Relaxed surfaces of TiNa2F6 (R3)

Miller indices refer to the conventional cell with roughly a = 5.5 Å, c = 14.2 Å. A slab's termination, or an adsorbate's site, needn't be the most stable one. Unless it was free, the lattice is the bulk crystal's, which may come from another functional.

A (0001) slab (36 F, 12 Na and 6 Ti atoms), relaxed in r2SCAN with the first 20 atoms held:
54
Lattice="5.5293 0 0 0 9.577 0 0 0 29.5363" pbc="T T F"
Na 0 3.192 12.315
Na 2.765 7.981 12.315
F 4.951 1.414 13.581
F 1.829 3.581 13.581
F 4.278 4.582 13.581
F 2.187 6.202 13.581
F 4.594 8.369 13.581
F 1.513 9.371 13.581
Na 2.765 1.596 14.112
Na 0 6.385 14.112
Ti 0 0 14.694
Ti 2.765 4.789 14.694
F 4.022 0.379 15.716
F 1.082 1.116 15.716
F 3.19 3.293 15.716
F 1.257 5.168 15.716
F 3.847 5.905 15.716
F 0.425 8.082 15.716
Na 2.765 1.596 17.221
Na 0 6.385 17.221
Na 0.1 9.564 7.796
F 2.097 0.187 8.503
F 2.057 2.754 8.461
F 4.358 1.506 8.552
F 1.425 6.229 8.62
F 4.541 5.212 8.742
F 4.894 7.801 8.689
Na 0.023 3.297 9.177
Na 2.794 7.801 9.33
Ti 2.795 1.573 9.678
Ti 0.004 6.349 9.802
F 3.256 0.102 10.72
F 1.254 1.868 10.668
F 3.81 2.734 10.687
F 0.493 4.862 10.804
F 1.096 7.507 10.808
F 4.074 6.761 10.896
F 4.712 2.005 18.225
F 2.146 9.298 18.275
F 1.57 3.174 18.423
F 4.284 7.789 18.408
F 1.869 6.651 18.542
F 4.825 4.651 18.569
Na 5.527 0.023 18.661
Ti 0.007 3.179 19.485
Ti 2.76 7.982 19.497
Na 2.777 4.761 19.6
F 0.611 1.583 20.321
F 3.751 9.297 20.422
F 4.028 3.145 20.544
F 1.214 8.372 20.492
F 0.904 4.237 20.681
F 3.315 6.707 20.682
Na 5.46 0.082 21.674

A (0001) slab (18 F, 6 Na and 3 Ti atoms), relaxed in r2SCAN with the first 9 atoms held:
27
Lattice="5.5293 0 0 -2.7647 4.7885 0 0 0 28.2708" pbc="T T F"
F -0.935 1.985 12.315
F 1.513 2.986 12.315
F -0.578 4.606 12.315
Na 0 0 12.847
Ti 0 3.192 13.429
F 0.425 1.697 14.45
F -1.508 3.572 14.45
F 1.082 4.308 14.45
Na 0 0 15.955
Na 2.765 1.596 7.372
F -0.69 1.351 7.796
F 1.94 3.516 7.796
F -1.25 4.711 7.796
Ti 0 0 8.876
F 4.03 0.091 10.002
F 0.828 1.253 10.002
F 3.435 3.445 10.002
Na 2.765 1.596 10.82
Na 0 3.192 16.242
F 2.005 0.231 17.232
F 4.327 1.621 17.232
F 1.962 2.937 17.232
Ti 2.765 1.596 18.307
F 3.587 0.33 19.39
F 1.257 1.517 19.39
F 3.45 2.941 19.39
Na 0 3.192 19.768

A (10-17) slab (36 F, 12 Na and 6 Ti atoms), relaxed in r2SCAN with the first 21 atoms held:
54
Lattice="5.5293 0 0 -2.7647 12.2026 0 0 0 27.3339" pbc="T T F"
Na 2.765 0.525 11.614
F -1.508 8.852 11.556
F 4.278 4.145 11.821
F 1.829 5.062 12.224
F 0.425 10.569 12.31
Na 2.765 7.093 12.535
Ti 0 8.789 12.644
F -0.578 7.047 13.095
F 1.082 0.36 13.185
F 4.022 1.034 13.481
Na 0 4.909 13.539
F 1.513 8.53 13.746
F -0.935 9.447 14.149
F 0.425 2.751 14.235
Na 0 11.478 14.46
Ti 0 0.971 14.569
F 2.187 11.431 15.02
F 3.847 4.744 15.11
F 1.257 5.419 15.406
Na 2.765 9.294 15.464
F 1.513 0.712 15.671
F -1.878 11.171 7.467
F 4.164 0.283 7.826
Na 0.094 10.837 8.204
F 0.89 1.476 8.565
Ti -2.684 12.093 8.878
F 3.786 3.868 9.287
F 1.965 10.37 9.258
F 1.272 4.686 9.67
Na 2.722 8.385 9.812
F -1.193 11.529 9.929
Na 0.034 2.872 10.151
F 4.765 0.637 10.394
F 3.246 6.275 10.449
Ti 2.772 4.438 10.678
F 2.152 2.697 11.086
F 1.066 8.143 11.274
F 3.328 7.111 15.876
F 4.644 1.657 16.138
Na 0.057 3.676 16.314
Ti 2.831 5.412 16.498
Na 0.074 7.241 16.509
F -1.041 10.197 16.671
F 2.246 3.69 17.07
F 1.257 9.139 17.212
Na 2.799 1.408 17.294
F -1.152 5.244 17.506
F 1.878 6.299 17.827
F 0.438 11.679 18.246
F -0.881 8.138 18.271
Ti -0.19 9.944 18.312
Na 2.564 8.342 18.943
F -1.683 10.315 19.27
F 0.861 9.477 19.747

A (2-1-16) slab (36 F, 12 Na and 6 Ti atoms), relaxed in r2SCAN with the first 22 atoms held:
54
Lattice="8.0516 0 0 -3.7972 8.7921 0 0 0 27.5958" pbc="T T F"
F 2.028 2.191 11.222
Na 2.207 4.43 11.445
F -0.485 8.683 11.459
F 4.149 8.637 12.362
F 4.106 1.998 12.847
F -2.416 6.434 12.798
Na -0.154 6.888 12.789
Ti 3.827 6.869 12.844
F -0.69 2.766 12.914
F 2.028 7.407 13.056
Na 6.004 0.854 13.28
F 3.312 5.106 13.293
F -0.106 5.061 14.197
F 1.381 2.858 14.633
Na 3.643 3.312 14.624
Ti -0.427 3.293 14.679
F 4.106 7.214 14.682
F -0.69 7.982 14.749
F 5.825 3.831 14.891
F 7.109 1.53 15.128
Na -2.048 6.07 15.114
F 3.691 1.484 16.032
F 0.088 4.189 7.357
F 0.838 6.63 8.197
Ti 0.326 5.002 8.913
F -1.474 5.739 8.976
F 2.141 4.567 9.145
F 3.584 1.18 9.26
Na 4.42 5.13 9.251
Na -0.514 7.771 9.431
F -0.217 3.513 9.886
F 4.23 3.432 10.64
F 0.486 5.88 10.711
F 5.634 1.149 10.994
Na -0.163 1.674 10.986
Ti 3.825 1.658 11.01
F 3.625 6.348 11.072
Na 3.648 8.49 16.344
F -0.177 3.562 16.547
F 1.371 8.137 16.478
Ti -0.453 8.526 16.525
F 3.24 4.433 16.661
F 1.552 0.331 16.752
F -1.038 6.762 16.948
Na 1.873 2.601 16.999
F 3.524 6.835 17.796
Na -0.815 4.943 18.149
F 1.347 5.416 18.275
F -0.16 8.762 18.353
Ti 3.261 5.054 18.455
F 5.08 4.772 18.624
Na 1.63 7.538 18.854
F 2.778 3.355 18.954
F 3.048 5.862 20.087

A (02-21) slab (30 F, 10 Na and 5 Ti atoms), relaxed in r2SCAN with the first 16 atoms held:
45
Lattice="5.5293 0 0 -2.7647 9.9398 0 0 0 27.5817" pbc="T T F"
Na 2.765 3.547 12.136
F -0.578 2.993 12.231
F -0.935 7.926 12.455
Na 2.765 6.615 12.636
F 1.082 5.052 12.868
F 3.19 0.048 13.082
F 4.022 4.934 13.595
F 1.513 2.733 13.83
Ti 0 3.865 13.805
Na 0 8.132 14.5
F 2.187 7.578 14.594
F 4.594 2.572 14.818
Na 2.765 1.26 14.999
F -1.682 9.638 15.231
F 0.425 4.633 15.445
F 1.257 9.519 15.958
F 1.944 3.907 7.482
Na -0.032 4.891 7.611
F 3.648 5.909 8.085
F 4.257 3.531 8.908
Ti 2.7 4.572 9.049
F 1.312 5.833 9.048
Na 2.829 7.628 9.694
F -0.648 8.369 9.884
F 1.803 3.293 10.051
F 3.825 0.458 10.431
Na -0.054 1.916 10.422
F 3.244 5.373 10.653
F 1.335 0.448 11.254
F 1.515 8.063 11.414
Ti -0.003 9.229 11.435
F -1.258 7.301 16.199
Ti 2.756 8.433 16.21
Na 0.032 2.781 16.86
F 2.19 2.209 16.985
F 1.749 7.207 17.151
F 3.865 4.248 17.43
Na -0.008 5.827 17.363
F -2.299 9.259 17.795
F 1.246 4.177 18.304
F 4.322 1.995 18.555
Ti 2.807 3.176 18.559
Na 0.198 0.657 19.456
F 1.923 1.904 19.612
F 3.341 4.102 19.991

A (01-15) slab (30 F, 10 Na and 5 Ti atoms), relaxed in r2SCAN with the first 17 atoms held:
45
Lattice="5.5293 0 0 2.7647 9.3679 0 0 0 28.1922" pbc="T T F"
F 3.847 5.138 11.892
F 6.786 4.51 12.278
F 4.951 0.194 12.425
Na 2.765 0.628 12.782
Na 5.529 6.335 12.923
F 3.19 2.913 13.26
F 4.278 8.182 13.273
F 7.359 7.329 13.798
Ti 2.765 8.94 14.114
F 1.082 1.058 14.4
F 4.022 0.431 14.786
F 4.951 5.482 14.932
Na 2.765 5.916 15.29
Na 2.765 2.255 15.43
F 1.513 4.102 15.781
F 3.19 8.202 15.767
F 4.594 3.249 16.305
Na 2.858 7.466 7.892
F 4.692 8.671 7.947
F 6.432 6.648 8.158
F 7.148 8.902 9.181
F 4.202 6.569 9.359
Ti 5.591 7.842 9.361
F 2.162 4.213 9.913
Na 5.513 4.785 10.229
Na 5.604 0.97 10.465
F 4.759 8.997 10.533
F 4.28 2.869 10.73
F 6.27 6.902 10.818
F 1.775 2.082 11.339
Ti 2.756 3.665 11.578
Ti 5.531 4.858 16.602
F 6.619 6.338 16.911
F 4.005 5.69 17.298
F 2.13 1.203 17.352
Na 5.476 1.616 17.545
Na 2.805 7.531 17.891
F 5.969 4.15 18.283
F 7.008 9.257 18.323
F 4.517 8.475 18.958
Ti 2.712 0.671 19.107
F 3.737 2.291 19.105
F 1.169 1.607 19.688
Na 5.358 3.214 20.141
F 3.247 0.37 20.8

A (11-26) slab (36 F, 12 Na and 6 Ti atoms), relaxed in r2SCAN with the first 20 atoms held:
54
Lattice="8.0516 0 0 -3.7972 8.7921 0 0 0 26.9299" pbc="T T F"
F 5.478 0.826 11.317
F 0.682 0.185 11.745
Na 3.578 5.023 12.098
F -2.531 6.384 12.181
F -1.045 2.613 12.297
Ti 5.198 2.245 12.533
Na 1.218 2.265 12.588
F 3.399 1.693 12.705
F 0.887 6.914 12.914
F 1.681 4.402 13.151
F 4.936 3.761 13.58
Na -0.219 8.599 13.932
F 5.52 1.168 14.016
F 3.21 6.189 14.132
Ti 1.401 5.821 14.368
Na 5.472 5.841 14.423
F -0.398 5.269 14.539
F 0.887 1.698 14.749
F -2.117 7.978 14.986
F 1.139 7.337 15.414
F 0.377 4.942 7.311
F 1.016 2.354 7.789
F 2.765 4.193 8.519
Na -0.824 6.408 8.456
Ti 0.957 3.881 8.726
F -0.949 3.526 9.05
Na 4.893 3.912 8.989
F -3.519 8.504 9.289
F 5.323 6.007 9.471
F 0.775 5.537 9.73
Na -0.583 1.57 10.221
F -1.102 7.784 10.308
F 1.218 2.972 10.363
Ti -2.926 7.466 10.694
Na 1.16 7.432 10.844
F 3.341 6.905 10.941
F 4.653 3.318 11.069
F 3.259 1.048 15.822
Na -0.266 3.4 15.776
F 1.717 4.764 15.862
Ti 1.487 0.625 16.196
Na 5.559 0.625 16.22
F 3.987 8.745 16.575
F 5.899 2.725 16.735
F 5.349 5.299 16.662
F 1.125 2.121 17.227
F -1.732 8.456 17.646
F -0.506 4.401 17.849
Na 4.728 7.008 17.918
Na 1.696 4.05 18.04
Ti 5.691 4.035 18.122
F 3.84 3.814 18.213
F 5.547 5.491 19.253
F 6.028 2.812 19.378

A (11-20) slab (24 F, 8 Na and 4 Ti atoms), relaxed in r2SCAN with the first 14 atoms held:
36
Lattice="5.8527 0 0 0.6289 8.027 0 0 0 26.1351" pbc="T T F"
F 0.508 6.261 11.104
Ti 0.041 0.027 11.682
Na 3.665 2.385 11.682
Na 0.417 4.08 11.682
F 5.934 1.837 12.108
F 2.135 7.675 12.765
F 4.345 4.279 12.939
F 5.477 7.619 13.196
F 1.69 4.445 13.512
F 3.12 2.248 13.869
Na 3.029 0.067 14.447
Ti 3.282 4.04 14.447
Na 1.053 6.398 14.447
F 3.322 5.851 14.872
F 1.971 4.038 7.607
F 4.722 4.488 7.623
F 3.523 2.132 8.534
Ti 3.387 3.962 8.749
Na 0.6 5.169 8.981
Na 2.904 0.011 9.102
F 3.042 5.824 9.085
F 4.765 3.892 10.095
F 1.054 0.363 10.179
F 2.174 3.661 10.238
F 4.264 0.407 10.791
F 4.824 3.773 15.424
F 1.222 0.204 15.83
F 2.332 3.579 16.023
F 4.433 0.656 16.073
F 6.178 6.332 16.719
Na 0.414 4.063 16.974
Ti 5.798 0.101 17.27
Na 2.724 1.267 17.421
F 0.443 1.911 17.613
F 1.942 7.659 18.381
F 4.488 0.158 18.539

A (10-14) slab (24 F, 8 Na and 4 Ti atoms), relaxed in r2SCAN with the first 14 atoms held:
36
Lattice="5.5293 0 0 0 8.0516 0 0 0 26.6809" pbc="T T F"
Na 0 2.207 11.307
F 2.187 2.028 11.839
Ti 2.765 3.827 11.818
Na 2.765 7.898 11.759
F 3.19 5.635 11.918
F 4.278 3.312 12.826
F 1.082 7.362 13.245
F 1.829 4.106 13.436
F 4.022 7.946 13.694
Na 2.765 6.004 14.224
Na 0 3.643 14.676
Ti 0 7.624 14.735
F 0.425 1.381 14.836
F 4.951 5.825 14.756
F 0.956 7.311 7.574
F 3.965 0.162 8.128
Na 2.749 6.263 8.445
Ti 5.512 7.872 9.008
F 0.585 1.521 9.146
F 4.787 6.127 9.303
F 1.481 7.181 10.082
F 3.784 3.596 10.328
F 4.743 0.133 10.789
F 1.192 4.234 10.9
Na 5.497 6.019 11.49
F 1.529 7.082 15.686
F 3.985 3.178 16.195
F 1.425 3.743 16.311
F 4.657 7.876 16.358
Na 0.072 2.067 17.337
F 2.247 1.523 17.438
Na 2.788 7.423 17.52
Ti 2.742 3.421 17.641
F 3.126 5.235 17.73
F 4.071 2.841 18.753
F 1.432 3.482 18.882
